Relaxed point defects in PmCdF5 (P-1)

Each is one defect in a periodic cell, named by the atoms that it adds and removes. Nearby atoms may have rearranged, and its site needn't be the most stable one. Unless it was free, the lattice is the bulk crystal's, which may come from another functional.

One interstitial H atom (Cd18F90HPm18, charge +1), loosely relaxed in r2SCAN+rVV10:
127
Lattice="10.2701 -5.9268 -0.0045 0.0041 11.8606 0.0062 2.2809 0.0066 13.0595" pbc="T T T"
H 3.757 2.418 0.216
F 4.775 1.857 0.363
F 2.956 3.221 0.358
F 8.593 -4.058 0.523
F 6.096 -2.423 0.496
F 2.449 0.591 0.478
F 9.323 0.566 0.491
F 9.522 3.461 0.488
F 5.899 6.481 0.543
F 1.665 7.766 0.496
F 6.786 0.051 1.344
F 3.418 5.902 1.357
F 10.276 5.905 1.366
F 3.408 9.868 1.727
Pm 7.931 -2.018 1.817
F 10.246 -1.99 1.756
Pm 8.078 1.999 1.834
F 6.856 3.989 1.761
Pm 1.064 5.998 1.834
Pm 7.959 6.019 1.846
Pm 4.65 7.919 1.839
Pm 1.095 9.783 1.831
Pm 4.476 0.029 1.859
Pm 1.168 1.947 1.854
Pm 4.583 3.974 1.963
F 3.41 1.986 2.556
F 10.265 1.972 2.611
F 6.857 7.927 2.582
F 2.274 4.14 2.747
F 5.851 1.93 2.773
F 9.332 -4.119 2.906
F 5.686 -1.749 2.855
F 2.101 -0.125 2.86
F 8.898 -0.094 2.862
F 9.131 4.176 2.851
F 5.499 5.863 2.938
F 2.478 7.771 2.861
F 7.991 -2.059 4.261
F 4.509 0.045 4.266
F 1.218 2.045 4.271
F 7.992 2.045 4.269
F 4.541 3.885 4.307
F 1.083 5.898 4.263
F 7.908 5.943 4.298
F 4.621 7.991 4.291
F 1.152 9.804 4.275
Cd 2.268 3.954 5.03
Cd 9.137 3.95 5.046
Cd 9.097 -3.952 5.098
Cd 5.722 -1.986 5.06
Cd 2.283 0.019 5.085
Cd 9.134 0.004 5.074
Cd 5.701 1.968 5.059
Cd 5.725 5.987 5.141
Cd 2.275 7.918 5.066
F 6.861 0.002 5.703
F 3.44 5.957 5.707
F 10.291 5.955 5.713
F 10.239 -1.976 5.761
F 10.269 1.944 5.773
F 3.433 1.957 5.796
F 6.808 3.97 5.758
F 6.852 7.905 5.839
F 3.41 9.914 5.761
F 9.147 -3.968 7.347
F 5.696 -1.956 7.287
F 5.737 1.963 7.328
F 2.281 3.989 7.263
F 9.145 3.979 7.265
F 2.302 7.906 7.32
F 2.253 -0.007 7.364
F 9.109 -0.008 7.354
F 5.683 5.935 7.399
Cd 10.288 -1.975 8.017
Cd 6.834 -0.029 7.99
Cd 3.401 1.98 8.017
Cd 10.287 1.99 8.007
Cd 6.882 3.972 7.996
Cd 3.4 5.933 7.996
Cd 10.265 5.922 8.016
Cd 3.438 9.891 8.017
Cd 6.842 7.924 8.07
F 11.428 -3.87 8.81
F 7.93 -2.019 8.805
F 4.604 -0.023 8.803
F 11.454 -0.006 8.805
F 8.031 2.059 8.775
F 4.507 3.923 8.779
F 11.364 3.914 8.814
F 8.042 5.904 8.825
F 4.568 7.975 8.827
F 10.074 -1.908 10.226
F 7.016 0.118 10.196
F 3.449 1.797 10.231
F 10.315 1.801 10.239
F 6.688 4.018 10.214
F 3.561 6.057 10.229
F 10.442 6.078 10.233
F 3.24 9.96 10.234
F 6.905 7.718 10.271
F 5.706 -1.986 10.503
F 2.261 3.967 10.481
F 9.159 3.979 10.497
Pm 8.05 2.06 11.145
Pm 4.464 3.954 11.148
Pm 4.621 -0.075 11.236
Pm 11.45 -3.859 11.27
Pm 7.908 -1.992 11.259
Pm 11.459 -0.061 11.255
F 5.715 1.977 11.297
Pm 11.347 3.96 11.267
Pm 8.057 5.868 11.29
Pm 4.598 7.978 11.268
F 2.282 7.906 11.421
F 9.143 -3.953 11.462
F 9.124 0.013 11.637
F 5.711 5.906 11.636
F 2.298 0.017 11.669
F 10.855 -1.823 12.597
F 6.65 -0.591 12.601
F 9.754 2.41 12.642
F 3.045 2.497 12.613
F 7.501 4.079 12.639
F 3.31 5.267 12.643
F 10.119 5.367 12.616
F 6.421 8.337 12.625
F 4.014 10.02 12.605

One interstitial H atom (Cd18F90HPm18, charge -1), loosely relaxed in r2SCAN+rVV10:
127
Lattice="10.2701 -5.9268 -0.0045 0.0041 11.8606 0.0062 2.2809 0.0066 13.0595" pbc="T T T"
F 8.559 -4.06 0.441
F 2.687 3.467 0.443
F 9.539 3.548 0.439
F 5.891 6.476 0.445
F 6.122 -2.454 0.457
F 2.494 0.595 0.49
F 9.316 0.595 0.455
F 5.13 1.853 0.48
F 1.66 7.797 0.459
F 3.36 5.938 1.205
F 6.848 -0.002 1.339
F 10.298 5.94 1.314
F 10.258 -1.984 1.699
F 6.816 3.97 1.676
Pm 7.96 5.986 1.71
F 3.422 9.888 1.732
Pm 7.941 -2.063 1.791
Pm 4.512 0.077 1.821
Pm 1.214 1.98 1.806
Pm 8.052 1.998 1.786
Pm 4.507 3.903 1.77
Pm 1.078 6.003 1.785
Pm 4.623 7.897 1.775
Pm 1.105 9.815 1.815
F 10.254 1.978 2.531
F 6.822 7.883 2.5
F 3.421 1.993 2.561
F 5.719 -1.731 2.827
F 8.928 -0.112 2.825
F 2.299 4.212 2.784
F 9.143 4.17 2.795
F 5.251 5.859 2.821
F 2.463 7.779 2.824
F 9.291 -4.123 2.853
F 2.088 -0.107 2.874
F 5.91 1.844 2.851
F 7.6 5.774 3.932
F 8.009 -2.061 4.231
F 8.059 2.035 4.236
F 1.154 2.158 4.189
F 4.576 3.857 4.222
F 1.085 5.946 4.216
F 4.603 8.017 4.231
F 4.478 0.017 4.282
F 1.082 9.786 4.259
Cd 5.723 -1.987 5.026
Cd 9.146 0.03 5.041
Cd 9.07 3.948 5.031
Cd 2.313 3.968 5.002
Cd 5.701 5.949 5.034
Cd 2.273 7.921 5.042
Cd 9.138 -3.903 5.085
Cd 2.341 0.02 5.138
Cd 5.691 1.977 5.059
F 10.272 -1.908 5.724
F 6.88 0.015 5.689
F 3.459 5.958 5.658
F 6.842 7.906 5.75
F 10.311 1.911 5.761
F 3.452 2.01 5.782
F 6.793 3.913 5.755
F 3.418 9.877 5.75
H 11.095 -5.645 6.038
F 8.891 5.951 5.993
F 5.741 -1.962 7.246
F 2.323 4.032 7.232
F 9.134 -0.001 7.339
F 5.747 1.969 7.322
F 9.176 3.797 7.3
F 5.706 5.927 7.325
F 2.362 7.868 7.307
F 9.162 -3.766 7.387
F 2.569 -0.02 7.663
Cd 10.355 5.933 7.826
Cd 10.344 -1.924 7.992
Cd 6.893 -0.001 8.012
Cd 3.471 2.022 8.018
Cd 10.31 1.957 8.004
Cd 6.947 3.97 7.977
Cd 3.469 5.923 7.97
Cd 6.918 7.907 7.987
Cd 3.528 9.856 8.016
F 11.488 -3.806 8.78
F 7.907 -1.958 8.833
F 11.483 -0.01 8.786
F 7.991 1.999 8.825
F 4.523 3.939 8.793
F 11.413 3.863 8.779
F 8.068 5.901 8.772
F 4.635 7.969 8.798
F 4.81 -0.022 8.902
F 10.456 6.068 10.07
F 10.097 -1.885 10.207
F 3.506 1.798 10.229
F 10.32 1.775 10.222
F 6.677 4.009 10.179
F 3.568 6.076 10.195
F 6.923 7.728 10.205
F 3.286 9.932 10.228
F 7.061 0.118 10.28
F 9.147 3.951 10.45
F 5.731 -1.981 10.525
F 2.301 3.959 10.484
Pm 11.455 -3.882 11.188
Pm 7.932 -1.981 11.247
Pm 11.482 -0.061 11.234
Pm 8.038 2.061 11.241
Pm 4.503 3.936 11.223
Pm 11.35 3.951 11.178
Pm 8.061 5.868 11.185
Pm 4.606 7.991 11.238
Pm 4.655 -0.059 11.256
F 9.157 -3.961 11.373
F 5.735 1.985 11.408
F 2.293 7.914 11.397
F 2.295 -0.001 11.592
F 5.721 5.932 11.567
F 9.163 0.012 11.677
F 7.44 4.098 12.541
F 10.102 5.387 12.47
F 10.879 -1.826 12.572
F 6.681 -0.604 12.622
F 2.994 2.425 12.572
F 9.861 2.469 12.573
F 3.251 5.344 12.565
F 6.429 8.348 12.575
F 4.044 10.044 12.604

One interstitial H atom (Cd18F90HPm18, atomic moments summing to 0.6 μB), loosely relaxed in r2SCAN+rVV10:
127
Lattice="10.2701 -5.9268 -0.0045 0.0041 11.8606 0.0062 2.2809 0.0066 13.0595" pbc="T T T"
F 8.521 -4.074 0.478
F 6.133 -2.427 0.501
F 2.48 0.614 0.49
F 9.311 0.593 0.5
F 5.119 1.855 0.505
F 2.703 3.525 0.472
F 9.564 3.504 0.481
F 5.889 6.52 0.479
F 1.701 7.782 0.48
F 3.428 5.942 1.41
F 10.277 5.947 1.376
F 6.851 0.013 1.454
F 10.264 -1.962 1.657
F 6.854 3.963 1.673
F 3.428 9.903 1.696
Pm 7.966 -2.051 1.836
Pm 4.504 0.084 1.84
Pm 1.223 2.004 1.82
Pm 8.083 2.009 1.839
Pm 4.536 3.9 1.798
Pm 1.099 6.004 1.799
Pm 7.942 6.006 1.816
Pm 4.642 7.924 1.803
Pm 1.117 9.818 1.825
F 3.43 2.007 2.582
F 10.285 1.981 2.576
F 6.839 7.913 2.581
F 9.32 -4.034 2.834
F 2.098 -0.099 2.845
F 2.231 4.156 2.832
F 9.124 4.181 2.832
F 5.565 5.806 2.85
F 2.475 7.856 2.849
F 5.657 -1.771 2.858
F 8.998 -0.131 2.878
F 5.904 1.94 2.88
F 4.506 3.949 4.248
F 7.998 -2.125 4.257
F 4.426 0.069 4.266
F 1.177 2.028 4.266
F 8.13 2.08 4.265
F 1.158 5.987 4.253
F 7.953 5.959 4.269
F 4.607 7.895 4.252
F 1.15 9.843 4.27
Cd 5.691 -2.128 5.024
Cd 9.151 3.978 5.048
Cd 9.132 -3.958 5.06
Cd 2.266 0.019 5.069
F 6.852 0.014 5.057
Cd 9.29 0.09 5.063
Cd 5.555 2.089 5.051
Cd 2.269 3.972 5.05
Cd 5.716 5.935 5.074
Cd 2.298 7.928 5.073
F 10.28 -1.942 5.732
F 6.81 3.982 5.731
F 10.289 5.949 5.735
F 3.446 5.955 5.739
F 3.419 9.882 5.742
F 3.352 2.009 5.81
F 10.347 2.018 5.816
F 6.848 7.837 5.814
H 6.859 0.018 6.128
F 5.701 -1.989 7.227
F 9.158 -3.934 7.312
F 9.223 0.019 7.325
F 5.663 2.04 7.277
F 2.273 4.005 7.292
F 9.117 3.982 7.278
F 2.329 7.918 7.344
F 2.272 -0.006 7.35
F 5.689 5.919 7.371
Cd 10.291 -1.951 8.013
Cd 3.4 2.001 8.046
Cd 6.856 3.962 8.006
Cd 3.419 5.93 8.012
Cd 10.27 5.93 8.012
Cd 6.854 7.925 8.045
Cd 3.462 9.906 8.015
Cd 6.858 0.001 8.11
Cd 10.278 2.013 8.051
F 11.42 -3.867 8.808
F 7.954 -2.03 8.846
F 4.593 -0.011 8.845
F 11.474 0.008 8.83
F 4.508 3.917 8.814
F 11.361 3.935 8.812
F 8.056 5.933 8.801
F 4.6 8.005 8.815
F 8.001 2.084 8.852
F 10.092 -1.871 10.231
F 6.664 4.075 10.22
F 3.611 6.077 10.217
F 10.441 6.081 10.224
F 3.248 9.96 10.233
F 7.021 0.147 10.288
F 3.456 1.803 10.253
F 10.308 1.802 10.259
F 6.881 7.718 10.252
F 5.722 -1.948 10.509
F 2.288 3.978 10.505
F 9.145 3.98 10.506
Pm 4.491 3.966 11.248
Pm 11.449 -3.85 11.258
Pm 7.92 -1.967 11.284
Pm 4.625 -0.04 11.277
Pm 11.47 -0.046 11.264
Pm 8.031 2.088 11.28
Pm 11.347 3.957 11.264
Pm 8.049 5.885 11.252
Pm 4.604 8.007 11.252
F 9.137 -3.934 11.4
F 5.718 2.008 11.4
F 2.296 7.915 11.411
F 2.287 0.016 11.665
F 9.14 0.027 11.705
F 5.714 5.952 11.693
F 10.861 -1.822 12.597
F 6.669 -0.587 12.633
F 3.009 2.446 12.601
F 9.862 2.456 12.614
F 7.455 4.105 12.587
F 3.239 5.368 12.584
F 10.096 5.363 12.592
F 6.436 8.388 12.601
F 4.031 10.04 12.604

One interstitial H atom (Cd18F90HPm18, charge +1), relaxed in HSE06:
127
Lattice="10.2701 -5.9268 -0.0045 0.0041 11.8606 0.0062 2.2809 0.0066 13.0595" pbc="T T T"
H 3.765 2.427 0.192
F 4.769 1.846 0.338
F 2.973 3.223 0.335
F 8.582 -4.073 0.507
F 6.116 -2.426 0.479
F 2.44 0.603 0.464
F 9.323 0.58 0.476
F 9.535 3.456 0.471
F 5.898 6.5 0.528
F 1.656 7.752 0.483
F 6.782 0.049 1.355
F 3.427 5.9 1.364
F 10.276 5.903 1.375
F 3.409 9.868 1.741
Pm 7.929 -2.014 1.8
F 10.241 -1.994 1.77
Pm 4.473 0.031 1.845
Pm 1.164 1.935 1.849
Pm 8.073 1.992 1.811
F 6.857 3.997 1.78
Pm 1.073 5.994 1.813
Pm 7.967 6.02 1.827
Pm 4.649 7.916 1.822
Pm 1.095 9.785 1.811
Pm 4.586 3.987 1.954
F 3.41 1.986 2.5
F 6.858 7.925 2.524
F 10.265 1.969 2.551
F 2.281 4.145 2.727
F 5.688 -1.742 2.835
F 2.096 -0.127 2.847
F 8.887 -0.094 2.846
F 5.852 1.933 2.753
F 9.135 4.179 2.832
F 2.485 7.76 2.846
F 9.337 -4.13 2.891
F 5.486 5.863 2.924
F 7.986 -2.071 4.228
F 4.504 0.054 4.231
F 1.232 2.046 4.24
F 8.002 2.05 4.233
F 1.075 5.9 4.227
F 1.148 9.789 4.239
F 4.534 3.875 4.273
F 7.902 5.95 4.264
F 4.635 7.999 4.26
Cd 2.263 3.953 5.023
Cd 9.138 3.951 5.035
Cd 9.1 -3.953 5.091
Cd 5.722 -1.983 5.051
Cd 2.284 0.018 5.079
Cd 9.131 0.004 5.066
Cd 5.7 1.968 5.053
Cd 5.727 5.992 5.13
Cd 2.276 7.917 5.056
F 6.861 0.005 5.704
F 3.443 5.959 5.71
F 10.294 5.954 5.717
F 10.236 -1.976 5.762
F 10.271 1.941 5.783
F 3.433 1.955 5.809
F 6.807 3.973 5.758
F 6.857 7.901 5.848
F 3.407 9.914 5.764
F 9.151 -3.968 7.344
F 5.694 -1.953 7.279
F 5.739 1.965 7.328
F 2.277 3.992 7.256
F 9.141 3.983 7.255
F 2.304 7.906 7.319
F 2.253 -0.008 7.364
F 9.107 -0.008 7.352
F 5.681 5.933 7.392
Cd 10.286 -1.973 8.025
Cd 6.833 -0.029 7.996
Cd 3.401 1.979 8.029
Cd 10.288 1.99 8.02
Cd 6.88 3.972 8.003
Cd 3.397 5.934 8.006
Cd 10.266 5.922 8.028
Cd 3.44 9.891 8.027
Cd 6.843 7.923 8.08
F 11.431 -3.857 8.842
F 7.917 -2.024 8.837
F 4.611 -0.027 8.84
F 11.459 -0.011 8.839
F 8.037 2.071 8.808
F 4.491 3.922 8.814
F 11.35 3.911 8.844
F 8.049 5.898 8.858
F 4.573 7.985 8.863
F 10.068 -1.902 10.243
F 7.027 0.117 10.209
F 6.684 4.021 10.228
F 3.569 6.054 10.248
F 3.443 1.794 10.252
F 10.31 1.796 10.262
F 10.452 6.079 10.252
F 6.902 7.712 10.288
F 3.235 9.969 10.25
F 2.26 3.97 10.544
F 5.706 -1.984 10.564
F 9.16 3.978 10.558
Pm 8.058 2.058 11.151
Pm 4.464 3.957 11.155
Pm 11.452 -3.862 11.287
Pm 7.908 -1.99 11.274
Pm 4.612 -0.078 11.255
Pm 11.451 -0.058 11.272
F 5.715 1.974 11.27
Pm 11.352 3.967 11.278
Pm 8.053 5.865 11.307
Pm 4.6 7.977 11.288
F 9.143 -3.954 11.44
F 2.283 7.906 11.403
F 9.123 0.012 11.637
F 5.71 5.905 11.634
F 2.296 0.018 11.671
F 10.866 -1.809 12.613
F 6.657 -0.605 12.615
F 3.03 2.496 12.632
F 10.124 5.348 12.631
F 6.402 8.339 12.644
F 4.021 10.031 12.62
F 9.732 2.406 12.661
F 7.51 4.097 12.656
F 3.326 5.247 12.658

One interstitial H atom (Cd18F90HPm18, atomic moments summing to 0.5 μB), relaxed in HSE06:
127
Lattice="10.2701 -5.9268 -0.0045 0.0041 11.8606 0.0062 2.2809 0.0066 13.0595" pbc="T T T"
H 3.776 2.418 0.184
F 4.765 1.839 0.326
F 2.98 3.224 0.329
F 8.566 -4.077 0.483
F 6.126 -2.43 0.464
F 2.444 0.605 0.458
F 9.328 0.585 0.469
F 9.531 3.454 0.47
F 5.897 6.512 0.516
F 1.656 7.751 0.481
F 6.782 0.049 1.349
F 3.427 5.902 1.36
F 10.274 5.907 1.358
F 3.404 9.869 1.75
Pm 7.933 -2.023 1.801
F 10.241 -1.991 1.754
Pm 4.473 0.024 1.845
Pm 1.164 1.939 1.845
Pm 8.075 1.99 1.811
F 6.861 3.997 1.786
Pm 1.072 5.995 1.817
Pm 7.967 6.025 1.826
Pm 4.645 7.915 1.823
Pm 1.091 9.79 1.814
Pm 4.583 3.988 1.956
F 3.41 1.981 2.493
F 10.264 1.971 2.544
F 6.853 7.924 2.511
F 5.845 1.934 2.73
F 2.276 4.135 2.706
F 5.691 -1.745 2.816
F 2.08 -0.117 2.833
F 8.891 -0.095 2.831
F 9.146 4.187 2.825
F 2.484 7.754 2.84
F 9.331 -4.116 2.858
F 5.49 5.863 2.91
F 7.988 -2.084 4.199
F 4.495 0.044 4.209
F 1.215 2.054 4.219
F 8.002 2.051 4.209
F 1.072 5.89 4.207
F 7.905 5.965 4.238
F 4.644 8.002 4.234
F 1.155 9.788 4.221
F 4.529 3.878 4.264
Cd 5.72 -1.986 5.049
Cd 2.257 3.954 5.025
Cd 9.136 3.953 5.039
Cd 9.102 -3.955 5.078
Cd 2.282 0.008 5.079
Cd 9.132 0.007 5.067
Cd 5.699 1.972 5.06
Cd 5.726 5.993 5.131
Cd 2.277 7.917 5.062
F 6.86 -0.002 5.687
F 6.818 3.98 5.744
F 3.441 5.969 5.7
F 10.295 5.951 5.698
F 10.231 -1.974 5.75
F 10.273 1.942 5.767
F 3.421 1.953 5.791
F 6.856 7.905 5.836
F 3.407 9.907 5.756
F 9.151 -3.97 7.348
F 5.692 -1.961 7.292
F 2.271 3.994 7.269
F 9.151 3.987 7.271
F 2.301 7.909 7.34
F 2.252 -0.01 7.379
F 9.109 -0.01 7.372
F 5.734 1.971 7.351
F 5.69 5.936 7.411
Cd 10.282 -1.974 8.023
Cd 6.829 -0.036 7.992
Cd 3.402 1.984 8.023
Cd 10.291 1.99 8.019
Cd 6.887 3.976 8.002
Cd 3.4 5.936 8.01
Cd 10.267 5.928 8.026
Cd 3.438 9.89 8.031
Cd 6.844 7.919 8.078
F 8.05 2.08 8.821
F 4.482 3.934 8.834
F 11.429 -3.853 8.857
F 7.915 -2.031 8.853
F 4.609 -0.037 8.86
F 11.462 -0.005 8.865
F 11.354 3.909 8.872
F 8.057 5.899 8.881
F 4.566 7.982 8.889
F 7.036 0.115 10.214
F 6.685 4.022 10.244
F 10.07 -1.896 10.253
F 3.441 1.792 10.257
F 10.311 1.801 10.281
F 3.565 6.054 10.276
F 10.461 6.074 10.263
F 6.893 7.711 10.3
F 3.238 9.967 10.271
F 5.707 -1.981 10.571
F 2.262 3.97 10.554
F 9.158 3.979 10.566
Pm 8.061 2.056 11.146
Pm 4.466 3.958 11.16
Pm 11.453 -3.861 11.278
Pm 7.909 -1.989 11.269
Pm 4.608 -0.081 11.252
Pm 11.454 -0.054 11.268
F 5.715 1.969 11.261
Pm 11.351 3.966 11.275
Pm 8.053 5.864 11.306
Pm 4.598 7.981 11.286
F 9.142 -3.954 11.423
F 2.283 7.909 11.409
F 9.124 0.011 11.643
F 5.713 5.906 11.645
F 2.297 0.018 11.676
F 10.875 -1.805 12.612
F 6.658 -0.611 12.618
F 3.032 2.491 12.63
F 10.118 5.339 12.633
F 6.395 8.349 12.648
F 4.024 10.035 12.63
F 9.715 2.403 12.674
F 7.515 4.101 12.669
F 3.337 5.238 12.673

One interstitial H atom (Cd18F90HPm18, charge -1), relaxed in HSE06:
127
Lattice="10.2701 -5.9268 -0.0045 0.0041 11.8606 0.0062 2.2809 0.0066 13.0595" pbc="T T T"
F 8.553 -4.071 0.428
F 6.143 -2.455 0.438
F 9.313 0.609 0.442
F 2.704 3.472 0.425
F 9.559 3.545 0.418
F 5.892 6.493 0.432
F 1.647 7.789 0.441
F 2.494 0.604 0.484
F 5.123 1.843 0.468
F 3.359 5.946 1.198
F 6.853 0 1.345
F 10.299 5.94 1.32
F 10.262 -1.989 1.721
F 6.813 3.971 1.691
Pm 7.968 5.989 1.697
Pm 7.944 -2.059 1.78
Pm 4.519 0.081 1.808
Pm 1.213 1.975 1.796
Pm 8.057 1.992 1.775
Pm 4.498 3.912 1.757
Pm 1.084 6.004 1.767
Pm 4.623 7.89 1.766
Pm 1.099 9.817 1.802
F 3.423 9.889 1.752
F 3.422 1.993 2.506
F 10.256 1.978 2.477
F 6.823 7.885 2.452
F 9.298 -4.145 2.848
F 5.728 -1.718 2.809
F 8.921 -0.112 2.812
F 5.922 1.83 2.841
F 2.316 4.23 2.765
F 9.149 4.179 2.776
F 5.223 5.86 2.807
F 2.47 7.772 2.805
F 2.07 -0.106 2.867
F 7.586 5.781 3.897
F 8.007 -2.074 4.203
F 8.076 2.045 4.211
F 1.171 2.169 4.159
F 4.574 3.84 4.196
F 1.081 5.949 4.183
F 4.615 8.029 4.203
F 1.074 9.771 4.235
F 4.468 0.024 4.257
Cd 5.723 -1.985 5.013
Cd 9.151 0.027 5.028
Cd 2.316 3.971 4.984
Cd 9.068 3.954 5.013
Cd 5.706 5.951 5.02
Cd 2.272 7.921 5.028
Cd 9.14 -3.903 5.074
Cd 2.328 0.016 5.128
Cd 5.686 1.975 5.05
F 10.27 -1.909 5.727
F 6.884 0.017 5.693
F 3.466 5.961 5.659
F 10.317 1.896 5.774
F 3.445 1.998 5.794
F 6.789 3.911 5.759
F 6.837 7.909 5.762
F 3.408 9.88 5.754
H 11.073 -5.671 6.039
F 8.872 5.953 5.985
F 5.73 -1.952 7.235
F 2.322 4.038 7.214
F 9.125 -0.005 7.341
F 5.739 1.963 7.319
F 9.176 3.787 7.287
F 5.703 5.925 7.323
F 2.366 7.865 7.301
F 9.165 -3.758 7.38
F 2.578 -0.022 7.65
Cd 10.35 5.929 7.829
Cd 10.345 -1.922 8.001
Cd 6.888 -0.001 8.029
Cd 3.467 2.019 8.033
Cd 10.308 1.954 8.017
Cd 6.95 3.969 7.984
Cd 3.466 5.923 7.979
Cd 6.92 7.907 7.999
Cd 3.525 9.857 8.03
F 11.496 -3.786 8.81
F 11.485 -0.018 8.812
F 4.506 3.932 8.819
F 11.402 3.853 8.808
F 8.079 5.896 8.795
F 4.64 7.985 8.827
F 7.889 -1.964 8.863
F 4.818 -0.033 8.944
F 7.985 2.007 8.856
F 10.477 6.068 10.076
F 10.09 -1.873 10.221
F 3.506 1.793 10.248
F 10.312 1.766 10.239
F 6.67 4.019 10.185
F 3.575 6.079 10.203
F 6.926 7.722 10.22
F 3.282 9.937 10.246
F 7.075 0.117 10.302
F 2.301 3.96 10.54
F 9.147 3.954 10.501
F 5.732 -1.981 10.584
Pm 11.467 -3.884 11.203
Pm 4.501 3.939 11.237
Pm 11.354 3.952 11.189
Pm 8.059 5.867 11.199
F 9.165 -3.962 11.35
Pm 7.932 -1.974 11.258
Pm 4.655 -0.059 11.276
Pm 11.481 -0.061 11.253
Pm 8.042 2.058 11.256
Pm 4.604 7.991 11.252
F 5.737 1.986 11.391
F 2.291 7.914 11.375
F 2.294 -0.001 11.592
F 5.721 5.933 11.554
F 9.166 0.012 11.677
F 10.103 5.37 12.481
F 10.892 -1.811 12.59
F 6.693 -0.618 12.641
F 2.981 2.422 12.589
F 9.843 2.468 12.592
F 7.447 4.111 12.551
F 3.258 5.332 12.574
F 6.411 8.347 12.593
F 4.056 10.061 12.622
